Relaxed surfaces of Fe2PaAl (Fm-3m)

Miller indices refer to the conventional cell with roughly a = 6.2 Å. A slab's termination, or an adsorbate's site, needn't be the most stable one. Unless it was free, the lattice is the bulk crystal's, which may come from another functional.

A (110) slab (5 Al, 10 Fe and 5 Pa atoms, net moment 14.6 μB), relaxed in r2SCAN with the first 4 atoms held:
20
Lattice="4.5038 0 0 0 6.3693 0 0 0 24.5076" pbc="T T F"
Pa 0 0 12.254
Fe 2.252 1.592 12.254
Al 0 3.185 12.254
Fe 2.252 4.777 12.254
Pa 0 0 7.463
Al 0 3.185 7.838
Fe 2.252 1.882 8.089
Fe 2.252 4.487 8.089
Fe 0 1.267 9.682
Fe 0 5.102 9.682
Al 2.252 0 9.905
Pa 2.252 3.185 10.079
Pa 2.252 3.185 14.429
Al 2.252 0 14.602
Fe 0 1.267 14.826
Fe 0 5.102 14.826
Fe 2.252 1.882 16.419
Fe 2.252 4.487 16.419
Al 0 3.185 16.669
Pa 0 0 17.044

A (331) slab (14 Al, 28 Fe and 14 Pa atoms, net moment 36.2 μB), relaxed in r2SCAN with the first 22 atoms held:
56
Lattice="9.0076 0 0 2.2519 9.8158 0 0 0 25.7285" pbc="T T F"
Fe 2.252 8.783 11.038
Fe 6.756 8.783 11.038
Pa 4.504 7.233 11.403
Pa 9.008 7.233 11.403
Fe 2.252 5.683 11.768
Fe 6.756 5.683 11.768
Al 4.504 4.133 12.134
Al 9.008 4.133 12.134
Fe 2.252 2.583 12.499
Fe 6.756 2.583 12.499
Pa 4.504 1.033 12.864
Pa 9.008 1.033 12.864
Fe 4.504 9.299 13.23
Fe 9.008 9.299 13.23
Al 2.252 7.749 13.595
Al 6.756 7.749 13.595
Fe 4.504 6.199 13.96
Fe 9.008 6.199 13.96
Pa 2.252 4.65 14.325
Pa 6.756 4.65 14.325
Fe 4.504 3.1 14.691
Fe 9.008 3.1 14.691
Al 4.352 2.82 8.089
Pa 6.143 9.599 8.19
Pa 8.974 0.178 8.553
Fe 5.711 0.777 8.662
Fe 2.054 1.912 8.854
Fe 9.294 8.469 8.959
Al 6.782 6.651 9.319
Al 2.312 6.886 9.265
Fe 4.672 8.118 9.259
Fe 4.662 5.067 9.546
Pa 1.947 3.8 9.68
Pa 6.891 3.514 9.8
Fe 9.061 5.65 9.953
Fe 4.462 1.94 10.467
Fe 8.996 1.877 10.664
Al 2.227 0.444 10.774
Al 6.813 0.511 10.831
Al 6.698 1.555 14.897
Al 2.277 1.623 14.954
Fe 4.516 0.19 15.064
Fe 0.042 0.127 15.261
Fe 6.702 6.232 15.776
Pa 8.872 8.368 15.929
Pa 4.809 8.082 16.048
Fe 2.093 6.815 16.182
Al 8.981 5.231 16.409
Fe 2.084 3.764 16.47
Al 4.444 4.996 16.464
Fe 6.469 3.414 16.769
Fe 2.45 0.155 16.874
Fe 7.8 1.289 17.067
Pa 4.537 1.888 17.175
Pa 0.613 2.283 17.538
Al 2.403 9.062 17.639

A (100) slab (4 Al, 8 Fe and 4 Pa atoms, net moment 12.4 μB), relaxed in r2SCAN with the first 6 atoms held:
16
Lattice="4.5038 0 0 0 4.5038 0 0 0 28.2386" pbc="T T F"
Pa 0 0 12.527
Al 2.252 2.252 12.527
Fe 2.252 0 14.119
Fe 0 2.252 14.119
Al 0 0 15.712
Pa 2.252 2.252 15.712
Fe 0 2.252 8.431
Pa 2.252 2.252 9.206
Al 0 0 9.459
Fe 0 2.252 10.972
Fe 2.252 0 11.136
Fe 0 2.252 17.103
Fe 2.252 0 17.266
Al 2.252 2.252 18.78
Pa 0 0 19.032
Fe 2.252 0 19.808

A (210) slab (16 Al, 32 Fe and 16 Pa atoms, net moment 43.5 μB), relaxed in r2SCAN with the first 20 atoms held:
64
Lattice="7.8008 0 0 -2.6003 11.6287 0 0 0 26.8938" pbc="T T F"
Fe 2.6 0.581 12.023
Fe 3.9 3.489 12.023
Fe 5.201 6.396 12.023
Fe -1.3 9.303 12.023
Al 0 0 12.735
Pa 1.3 2.907 12.735
Al 2.6 5.814 12.735
Pa 3.9 8.722 12.735
Fe 6.501 2.326 13.447
Fe 0 5.233 13.447
Fe 1.3 8.14 13.447
Fe 2.6 11.047 13.447
Al 3.9 1.744 14.159
Pa 5.201 4.651 14.159
Al -1.3 7.559 14.159
Pa 0 10.466 14.159
Fe 1.3 1.163 14.871
Fe 2.6 4.07 14.871
Fe 3.9 6.977 14.871
Fe 5.201 9.884 14.871
Fe 0.761 1.778 8.219
Fe 3.361 7.592 8.219
Pa -0.037 3.695 8.501
Pa 2.563 9.51 8.501
Al 6.389 0.835 8.646
Al 1.189 6.649 8.646
Fe 4.227 0.18 9.587
Fe 4.911 3.208 9.565
Pa 3.954 5.112 9.565
Fe -0.973 5.995 9.587
Fe -0.29 9.023 9.565
Pa -1.246 10.926 9.565
Al 2.574 2.271 9.918
Al 5.174 8.085 9.918
Fe 0.196 1.648 10.659
Fe 1.251 4.706 10.74
Fe 2.796 7.462 10.659
Fe 3.851 10.521 10.74
Al 6.497 4.119 11.342
Al 1.296 9.934 11.342
Pa 5.229 1.21 11.378
Pa 0.029 7.024 11.378
Pa 6.472 0.534 15.516
Pa 1.271 6.349 15.516
Al 0.004 3.439 15.551
Al 2.604 9.254 15.551
Fe 3.704 0.097 16.235
Fe 5.25 2.852 16.154
Fe 6.305 5.911 16.235
Fe 0.05 8.667 16.154
Al 3.927 5.288 16.976
Al -1.273 11.102 16.976
Fe -0.327 1.564 17.307
Pa 2.546 2.447 17.329
Fe 1.59 4.35 17.329
Fe 2.273 7.378 17.307
Pa 5.147 8.261 17.329
Fe 4.19 10.165 17.329
Al 5.312 0.909 18.248
Al 0.112 6.724 18.248
Pa 6.537 3.863 18.393
Pa 1.337 9.678 18.393
Fe 5.74 5.781 18.675
Fe 0.539 11.595 18.675
